Relaxed crystal structures

Au3Ga2 (P4132), relaxed in r2SCAN:
{"group": "P4_132", "cell": {"a": 7.003}, "sites": [["Ga", "8c", 0.0522, 0.0522, 0.0522], ["Au", "12d", 0.125, 0.2012, 0.4512]]}

Au (P4132), relaxed in r2SCAN:
{"group": "P4_132", "cell": {"a": 7.127}, "sites": [["Au", "8c", 0.048, 0.048, 0.048], ["Au", "12d", 0.125, 0.1917, 0.4417]]}

Al (P4132), relaxed in r2SCAN:
{"group": "P4_132", "cell": {"a": 6.903}, "sites": [["Al", "8c", 0.0539, 0.0539, 0.0539], ["Al", "12d", 0.125, 0.1943, 0.4443]]}

Al (P4132), relaxed in PBEsol:
{"group": "P4_132", "cell": {"a": 6.935}, "sites": [["Al", "8c", 0.0537, 0.0537, 0.0537], ["Al", "12d", 0.125, 0.1958, 0.4458]]}

Ir2Cd3 (P4132), relaxed in r2SCAN:
{"group": "P4_132", "cell": {"a": 7.056}, "sites": [["Ir", "8c", 0.0618, 0.0618, 0.0618], ["Cd", "12d", 0.125, 0.2022, 0.4522]]}

Al3Ge2 (P4132), relaxed in r2SCAN:
{"group": "P4_132", "cell": {"a": 7.139}, "sites": [["Ge", "8c", 0.0023, 0.0023, 0.0023], ["Al", "12d", 0.125, 0.156, 0.406]]}

Al3Si2 (P4132), relaxed in r2SCAN:
{"group": "P4_132", "cell": {"a": 6.697}, "sites": [["Si", "8c", 0.0553, 0.0553, 0.0553], ["Al", "12d", 0.125, 0.1983, 0.4483]]}

Cu2Au3 (P4132), relaxed in r2SCAN:
{"group": "P4_132", "cell": {"a": 6.724}, "sites": [["Cu", "8c", 0.0641, 0.0641, 0.0641], ["Au", "12d", 0.125, 0.2021, 0.4521]]}

Mn2Au3 (P4132), relaxed in r2SCAN:
{"group": "P4_132", "cell": {"a": 6.904}, "sites": [["Mn", "8c", 0.0602, 0.0602, 0.0602], ["Au", "12d", 0.125, 0.2008, 0.4508]]}

Al (P63/mmc), relaxed in r2SCAN:
{"group": "P6_3/mmc", "cell": {"a": 2.818, "c": 4.658}, "sites": [["Al", "2c", "1/3", "2/3", 0.25]]}
